Relaxed structures from a DFT study of C on As's site at the perfect screw dislocation in GaAs (F-43m)

They can include metastable forms and reference structures, such as a clean host or a free molecule. Learned potentials proposed many of the starting structures, and made any amorphous part.

The defect in the dipole's cell (As287CGa288, net moment 1 μB), relaxed in r2SCAN:
576
Lattice="21.2493 -19.6576 2.0034 20.655 19.6576 -2.0062 0 0 16.0337" pbc="T T T"
Ga 30.106 10.225 -0.974
As 27.778 9.45 -0.754
Ga 13.839 6.893 -0.677
As 13.841 9.347 -0.747
As 25.47 6.156 -0.552
Ga 16.155 10.18 -0.596
Ga 23.125 10.257 -0.571
As 16.153 12.636 -0.56
Ga 25.43 13.556 -0.596
As 18.511 6.122 -0.504
Ga 20.821 6.962 -0.487
As 20.811 9.418 -0.53
As 23.116 12.714 -0.509
Ga 18.461 13.475 -0.473
Ga 18.542 3.67 -0.359
As 18.435 15.93 -0.325
Ga 20.736 16.783 -0.296
Ga 23.303 0.438 -0.026
Ga 40.715 0.401 0.031
As 20.656 19.233 -0.03
As 27.771 -0.358 0.104
Ga 5.788 0.484 0.112
As 25.716 -3.632 0.397
Ga 14.123 -2.955 0.381
As 5.687 2.925 0.384
Ga 35.988 3.614 0.427
Ga 28.052 -2.799 0.468
As 33.675 2.744 0.593
Ga 8.003 3.701 0.619
As 11.853 -3.884 0.692
As 8.008 6.169 0.733
Ga 11.811 -6.3 0.771
As 30.385 -6.895 0.861
Ga 31.283 6.933 0.899
As 10.332 9.414 0.982
As 31.287 9.394 0.979
As 9.46 -6.976 1.118
Ga 10.327 6.95 1.062
Ga 32.707 -6.13 1.207
As 28.942 6.21 1.221
Ga 12.666 10.176 1.21
As 32.672 -3.646 1.307
As 12.727 2.786 1.331
Ga 28.868 3.776 1.309
Ga 26.613 10.278 1.287
As 15.018 6.089 1.372
Ga 24.298 6.995 1.447
As 17.325 9.377 1.424
As 24.295 9.45 1.418
As 26.616 12.739 1.361
Ga 14.981 13.45 1.431
Ga 7.041 -2.768 1.527
Ga 15.032 3.632 1.52
As 21.988 6.153 1.525
Ga 17.332 6.921 1.476
Ga 19.637 10.216 1.474
As 19.627 12.67 1.525
Ga 21.936 13.512 1.521
As 4.74 -3.641 1.583
Ga 35.008 -2.922 1.598
As 26.635 2.824 1.623
As 10.714 -0.568 1.66
As 19.71 2.849 1.682
Ga 22.012 3.698 1.673
As 21.901 15.965 1.678
Ga 12.948 0.37 1.918
As 17.506 -0.455 2.023
As 34.863 -0.475 1.96
As 24.445 -0.387 2.044
Ga 2.279 0.44 2.004
Ga 19.8 0.401 1.97
Ga 37.199 0.372 2.03
As 6.959 -0.332 2.094
As 20.004 -16.805 2.292
Ga 22.308 -15.949 2.308
As 22.193 -3.687 2.285
Ga 17.57 -2.906 2.274
Ga 24.489 -2.829 2.336
Ga 26.779 0.356 2.277
As 22.285 -13.494 2.444
As 19.927 -6.984 2.442
Ga 22.239 -6.137 2.448
As 15.268 -3.755 2.403
As 37.166 2.817 2.387
Ga 4.533 3.735 2.406
Ga 17.627 -12.74 2.491
Ga 24.596 -12.652 2.518
As 17.621 -10.283 2.542
As 24.595 -10.192 2.547
Ga 19.936 -9.44 2.492
Ga 15.278 -6.209 2.538
As 15.309 -13.583 2.587
As 26.906 -6.884 2.603
Ga 10.612 -2.915 2.612
Ga 26.908 -9.344 2.681
As 29.212 -3.529 2.651
As 9.175 3.015 2.721
Ga 32.462 3.559 2.73
Ga 12.962 -9.486 2.757
As 12.967 -7.035 2.772
Ga 29.214 -6.034 2.814
As 32.444 6.043 2.829
Ga 30.11 10.241 3.034
Ga 9.077 0.609 3.067
As 11.521 6.112 3.134
As 33.92 -7.03 3.197
Ga 8.289 -6.103 3.186
As 30.08 2.844 3.215
Ga 11.524 3.645 3.229
Ga 13.842 6.914 3.334
Ga 27.771 7.007 3.262
As 13.835 9.373 3.262
As 27.782 9.461 3.262
As 8.315 -3.631 3.361
Ga 31.527 -2.906 3.382
As 25.459 6.189 3.446
Ga 16.153 10.188 3.411
Ga 23.12 10.249 3.44
As 16.147 12.643 3.447
Ga 25.426 13.547 3.406
As 18.503 6.111 3.505
Ga 20.814 6.956 3.52
As 20.807 9.411 3.478
As 23.113 12.705 3.499
Ga 18.458 13.481 3.536
As 36.216 -3.753 3.572
Ga 3.545 -2.834 3.647
As 16.218 2.81 3.586
Ga 25.478 3.739 3.575
Ga 38.518 -2.907 3.698
As 23.178 2.881 3.692
Ga 18.529 3.655 3.651
As 18.429 15.936 3.684
Ga 20.73 16.789 3.716
Ga 29.503 0.55 3.86
As 38.453 -0.455 3.956
As 3.387 -0.394 3.989
As 20.953 -0.428 3.997
C 27.751 -0.318 4
Ga 16.269 0.371 3.968
Ga 23.23 0.426 3.976
Ga 40.746 0.403 4.005
As 20.642 19.239 3.992
As 13.94 -0.482 4.07
Ga 5.654 0.441 4.074
Ga 33.831 0.4 4.092
As 23.479 -16.769 4.287
Ga 18.826 -15.995 4.328
As 18.732 -3.731 4.293
Ga 21.032 -2.876 4.262
Ga 27.878 -2.353 4.288
Ga 18.757 -6.186 4.439
As 25.713 -3.571 4.384
Ga 14.078 -2.927 4.389
As 5.709 2.91 4.394
As 18.803 -13.538 4.473
As 25.761 -13.468 4.527
Ga 21.117 -12.688 4.457
As 21.114 -10.228 4.497
Ga 23.431 -9.375 4.535
As 16.447 -7.032 4.527
As 23.434 -6.91 4.476
As 31.584 -0.577 4.491
Ga 35.987 3.636 4.453
Ga 14.123 -12.795 4.639
Ga 16.447 -9.489 4.562
Ga 25.758 -6.047 4.567
Ga 28.074 -12.646 4.698
As 14.131 -10.335 4.709
As 28.076 -10.192 4.705
As 11.744 -3.665 4.678
As 33.671 2.801 4.658
Ga 7.997 3.837 4.679
Ga 11.758 -6.15 4.772
As 7.986 6.259 4.755
Ga 30.399 -9.407 4.933
As 30.404 -6.949 4.853
Ga 31.28 6.922 4.898
As 10.336 9.419 4.99
As 31.285 9.386 4.978
As 9.451 -6.952 5.133
Ga 10.332 6.961 5.068
Ga 32.761 -6.293 5.19
As 28.957 6.154 5.216
Ga 12.668 10.176 5.245
As 32.797 -3.875 5.285
Ga 28.922 3.697 5.318
Ga 26.602 10.284 5.293
As 12.72 2.736 5.37
As 15.011 6.073 5.38
As 17.322 9.374 5.431
As 24.29 9.445 5.43
As 26.6 12.737 5.372
Ga 14.982 13.442 5.449
Ga 7.06 -2.81 5.501
Ga 15.029 3.608 5.539
As 21.983 6.154 5.534
Ga 17.327 6.915 5.485
Ga 24.294 6.988 5.461
Ga 19.636 10.215 5.482
As 19.629 12.673 5.531
Ga 21.941 13.517 5.527
As 4.746 -3.657 5.584
Ga 35.068 -2.959 5.594
Ga 26.77 0.367 5.648
As 26.636 2.853 5.555
Ga 9.041 0.558 5.675
As 19.707 2.849 5.689
Ga 22.009 3.7 5.67
As 21.911 15.973 5.682
As 35.104 -0.507 5.938
As 17.501 -0.462 5.974
As 6.832 -0.388 6.025
As 24.436 -0.381 5.98
Ga 2.28 0.44 6.048
Ga 19.784 0.4 5.952
Ga 37.358 0.374 6.015
Ga 12.854 0.33 6.134
As 20.006 -16.807 6.296
Ga 22.309 -15.956 6.31
As 22.201 -3.684 6.302
Ga 17.56 -2.91 6.27
Ga 24.497 -2.817 6.334
As 22.287 -13.5 6.449
As 15.261 -3.763 6.384
As 37.188 2.809 6.389
Ga 4.53 3.733 6.388
Ga 17.628 -12.733 6.5
Ga 24.598 -12.655 6.525
Ga 19.936 -9.437 6.501
As 19.927 -6.982 6.453
Ga 15.275 -6.217 6.532
Ga 22.238 -6.137 6.456
As 29.21 -3.599 6.516
As 15.311 -13.568 6.611
As 17.621 -10.278 6.554
As 24.592 -10.199 6.552
As 26.911 -6.908 6.606
Ga 12.957 -9.49 6.729
Ga 26.91 -9.368 6.678
As 12.958 -7.034 6.718
As 9.17 2.873 6.654
Ga 29.223 -6.053 6.772
Ga 10.61 -3.014 6.825
Ga 32.416 3.642 6.79
As 32.456 6.104 6.85
As 31.661 -0.651 7.026
Ga 30.105 10.226 7.038
As 10.699 -0.589 7.085
As 11.506 6.107 7.139
Ga 8.267 -6.11 7.206
Ga 31.529 -3.085 7.193
Ga 11.479 3.644 7.206
Ga 27.768 7.004 7.239
As 33.918 -7.035 7.254
As 30.105 2.861 7.288
Ga 13.839 6.891 7.342
As 13.84 9.345 7.273
As 27.776 9.453 7.251
As 8.272 -3.652 7.401
As 25.47 6.147 7.439
Ga 16.154 10.178 7.422
Ga 23.123 10.258 7.449
Ga 25.428 13.558 7.421
As 18.51 6.123 7.515
Ga 20.82 6.963 7.531
As 20.809 9.419 7.489
As 16.152 12.633 7.459
As 23.114 12.715 7.511
Ga 18.461 13.475 7.546
As 36.223 -3.763 7.601
Ga 3.559 -2.825 7.649
As 16.242 2.816 7.604
Ga 25.494 3.682 7.58
Ga 38.519 -2.911 7.717
As 23.176 2.885 7.693
Ga 18.541 3.671 7.66
As 18.437 15.929 7.695
Ga 20.737 16.783 7.723
As 27.74 -0.413 7.882
Ga 33.817 0.319 7.896
Ga 23.245 0.439 7.945
As 38.453 -0.463 8.006
As 3.485 -0.381 8.005
As 20.946 -0.419 7.992
Ga 16.432 0.38 7.975
Ga 40.733 0.401 8.035
As 20.655 19.233 7.987
As 14.19 -0.503 8.06
Ga 5.788 0.485 8.129
As 23.473 -16.766 8.298
Ga 18.834 -15.991 8.337
As 18.723 -3.72 8.299
Ga 21.025 -2.868 8.267
Ga 29.926 0.55 8.28
Ga 18.753 -6.175 8.446
As 25.701 -3.652 8.39
Ga 14.123 -2.954 8.399
As 5.687 2.926 8.401
Ga 35.974 3.608 8.448
As 18.805 -13.539 8.478
As 25.763 -13.468 8.538
Ga 21.116 -12.695 8.461
As 21.106 -10.241 8.503
Ga 23.42 -9.399 8.542
As 16.44 -7.014 8.537
As 23.41 -6.946 8.482
Ga 28.029 -2.818 8.453
Ga 16.446 -9.472 8.573
Ga 25.722 -6.101 8.566
As 33.665 2.732 8.621
Ga 8.002 3.702 8.636
Ga 14.128 -12.748 8.654
Ga 28.07 -12.625 8.741
As 14.123 -10.285 8.718
As 28.075 -10.176 8.727
As 11.853 -3.884 8.709
As 8.007 6.168 8.749
As 30.401 -6.938 8.846
Ga 11.811 -6.3 8.787
Ga 30.406 -9.4 8.942
Ga 31.285 6.959 8.917
As 10.332 9.409 9
As 31.292 9.415 8.995
As 9.459 -6.975 9.131
Ga 10.327 6.949 9.08
Ga 32.723 -6.19 9.211
As 28.942 6.247 9.219
Ga 12.665 10.173 9.234
As 32.73 -3.729 9.284
Ga 28.952 3.823 9.285
Ga 26.614 10.278 9.297
As 12.727 2.789 9.351
As 15.017 6.093 9.395
As 17.322 9.379 9.446
As 24.3 9.439 9.43
As 26.616 12.739 9.374
Ga 7.04 -2.767 9.544
Ga 15.032 3.635 9.541
As 21.993 6.152 9.541
Ga 17.332 6.923 9.496
Ga 24.309 6.979 9.454
Ga 19.636 10.217 9.495
As 19.623 12.672 9.546
Ga 14.978 13.449 9.45
Ga 21.933 13.512 9.541
As 4.738 -3.639 9.601
Ga 35.041 -2.939 9.597
As 26.67 2.891 9.586
As 10.716 -0.567 9.68
As 19.716 2.849 9.7
Ga 22.018 3.698 9.683
As 21.896 15.965 9.701
As 34.931 -0.494 9.926
Ga 12.951 0.372 9.939
Ga 26.62 0.421 9.882
As 17.515 -0.452 10.044
As 24.349 -0.4 10.003
Ga 2.279 0.438 10.022
Ga 19.811 0.403 9.991
Ga 37.24 0.368 10.017
As 6.957 -0.331 10.113
As 20.007 -16.807 10.307
Ga 22.309 -15.952 10.323
As 22.2 -3.692 10.302
Ga 17.574 -2.904 10.293
Ga 24.505 -2.841 10.333
As 15.272 -3.75 10.421
As 37.17 2.81 10.398
Ga 4.533 3.734 10.423
As 22.282 -13.498 10.459
Ga 17.625 -12.743 10.507
Ga 24.594 -12.659 10.533
Ga 19.933 -9.443 10.507
As 19.923 -6.987 10.457
Ga 22.233 -6.143 10.46
As 15.309 -13.585 10.606
As 17.619 -10.285 10.558
As 24.591 -10.202 10.562
As 26.908 -6.904 10.615
Ga 15.281 -6.204 10.555
As 29.263 -3.631 10.601
Ga 10.613 -2.914 10.629
Ga 26.904 -9.356 10.693
As 9.174 3.017 10.739
Ga 12.967 -9.475 10.774
As 12.97 -7.026 10.788
Ga 29.237 -6.092 10.793
Ga 30.038 0.599 10.827
Ga 32.474 3.645 10.752
As 32.479 6.108 10.845
Ga 9.076 0.611 11.085
Ga 30.113 10.251 11.051
As 33.919 -7.037 11.228
Ga 8.289 -6.102 11.201
As 30.133 2.999 11.235
Ga 11.522 3.649 11.249
As 11.518 6.119 11.157
Ga 31.576 -2.925 11.284
Ga 27.775 7.023 11.269
As 13.829 9.38 11.29
As 27.782 9.473 11.275
As 8.315 -3.631 11.377
Ga 13.84 6.919 11.357
Ga 16.149 10.192 11.433
Ga 25.427 13.542 11.423
As 18.507 6.111 11.523
As 25.472 6.179 11.459
Ga 20.82 6.954 11.537
As 20.81 9.409 11.495
Ga 23.126 10.24 11.455
As 16.139 12.649 11.472
As 23.115 12.699 11.515
As 36.216 -3.755 11.595
As 16.223 2.811 11.605
Ga 25.492 3.723 11.573
Ga 18.451 13.485 11.558
Ga 38.515 -2.908 11.717
Ga 3.541 -2.835 11.667
As 23.19 2.886 11.707
Ga 18.535 3.655 11.67
As 18.418 15.94 11.71
Ga 20.72 16.79 11.739
As 27.929 -0.319 11.899
As 38.452 -0.456 11.974
As 3.383 -0.394 12.01
As 20.977 -0.423 12.023
Ga 33.882 0.337 12.05
Ga 16.282 0.373 11.991
Ga 23.256 0.439 11.992
Ga 40.744 0.401 12.024
As 20.63 19.24 12.019
As 31.669 -0.62 12.121
As 13.949 -0.479 12.09
Ga 5.651 0.441 12.094
As 23.479 -16.77 12.304
Ga 18.825 -15.998 12.343
As 18.744 -3.724 12.311
Ga 21.047 -2.873 12.28
As 25.702 -3.634 12.4
Ga 14.081 -2.924 12.406
Ga 28.005 -2.753 12.438
As 5.708 2.911 12.412
As 18.801 -13.541 12.489
As 25.76 -13.47 12.544
Ga 21.114 -12.695 12.473
As 21.106 -10.238 12.513
Ga 23.42 -9.394 12.549
As 16.455 -7.019 12.544
As 23.414 -6.937 12.49
Ga 18.765 -6.178 12.456
Ga 35.986 3.628 12.467
Ga 16.46 -9.473 12.579
Ga 25.73 -6.092 12.574
As 33.685 2.767 12.635
Ga 14.148 -12.758 12.655
Ga 28.073 -12.645 12.715
As 14.148 -10.307 12.726
As 28.075 -10.193 12.721
As 11.747 -3.66 12.695
Ga 7.996 3.84 12.697
Ga 11.761 -6.145 12.788
As 7.986 6.263 12.774
As 30.409 -6.955 12.867
Ga 31.289 6.947 12.911
Ga 30.4 -9.408 12.953
As 10.329 9.436 13.019
As 31.291 9.405 12.997
Ga 10.329 6.973 13.091
As 9.453 -6.944 13.15
Ga 32.757 -6.266 13.217
As 28.958 6.196 13.232
As 32.777 -3.849 13.281
Ga 28.941 3.747 13.292
Ga 12.66 10.197 13.271
Ga 26.606 10.279 13.314
As 12.72 2.737 13.386
As 15.013 6.073 13.397
As 17.324 9.375 13.447
As 24.296 9.435 13.448
As 26.602 12.733 13.391
Ga 7.06 -2.812 13.518
Ga 17.328 6.916 13.501
Ga 24.304 6.975 13.479
Ga 19.638 10.215 13.498
As 19.63 12.672 13.546
Ga 14.971 13.455 13.475
Ga 21.942 13.515 13.542
As 4.746 -3.66 13.601
Ga 35.051 -2.95 13.611
As 26.651 2.925 13.607
Ga 15.03 3.608 13.555
As 21.99 6.151 13.552
Ga 9.04 0.558 13.691
As 19.717 2.848 13.708
Ga 22.019 3.698 13.69
As 21.91 15.972 13.698
Ga 26.75 0.488 13.905
As 17.523 -0.458 13.998
As 35.101 -0.5 13.971
As 6.831 -0.39 14.042
As 24.457 -0.385 14.021
Ga 19.814 0.4 13.984
Ga 37.352 0.366 14.038
Ga 2.272 0.44 14.07
Ga 12.853 0.331 14.15
As 20.005 -16.808 14.312
Ga 22.308 -15.957 14.327
As 22.22 -3.678 14.321
Ga 17.567 -2.907 14.286
As 15.266 -3.757 14.401
Ga 24.532 -2.831 14.361
As 37.193 2.807 14.402
Ga 4.529 3.735 14.406
As 22.287 -13.501 14.467
Ga 17.631 -12.732 14.518
Ga 24.598 -12.657 14.543
Ga 19.939 -9.434 14.519
As 19.931 -6.978 14.471
Ga 15.281 -6.211 14.55
Ga 22.244 -6.133 14.472
As 15.317 -13.57 14.623
As 17.625 -10.275 14.571
As 24.59 -10.202 14.57
As 26.902 -6.915 14.621
As 29.224 -3.631 14.584
Ga 12.964 -9.477 14.746
Ga 26.907 -9.373 14.696
As 12.962 -7.024 14.735
As 9.17 2.873 14.67
Ga 29.221 -6.09 14.796
Ga 10.61 -3.015 14.842
Ga 32.482 3.647 14.755
As 31.707 -0.559 14.939
As 32.466 6.109 14.855
As 10.697 -0.589 15.1
Ga 8.268 -6.111 15.225
Ga 31.546 -2.978 15.185
Ga 11.479 3.645 15.221
As 11.506 6.109 15.156
As 33.902 -7.007 15.288
As 30.118 3.002 15.299
Ga 27.771 7 15.272
As 8.272 -3.653 15.418
As 36.196 -3.749 15.631
As 16.244 2.814 15.618
Ga 25.488 3.692 15.636
Ga 38.498 -2.906 15.743
Ga 3.559 -2.827 15.666
As 23.18 2.881 15.72
Ga 29.9 0.656 15.783
Ga 33.788 0.338 15.939
As 38.427 -0.458 16.046
As 3.484 -0.382 16.021
As 20.986 -0.413 16.033
Ga 16.432 0.379 15.988
As 14.189 -0.504 16.074
As 23.472 -16.765 16.317
As 18.728 -3.716 16.314
Ga 21.032 -2.864 16.283
Ga 18.835 -15.989 16.353
As 18.808 -13.536 16.497
Ga 21.119 -12.692 16.479
As 21.111 -10.236 16.522
As 23.416 -6.937 16.501
Ga 18.758 -6.172 16.464
As 25.764 -13.465 16.557
Ga 16.45 -9.468 16.589
Ga 23.424 -9.392 16.56
As 16.444 -7.011 16.554
Ga 25.729 -6.087 16.583
Ga 14.137 -12.742 16.664
As 14.128 -10.281 16.734
As 28.075 -10.167 16.749
Ga 28.071 -12.62 16.76
Ga 30.399 -9.373 16.974
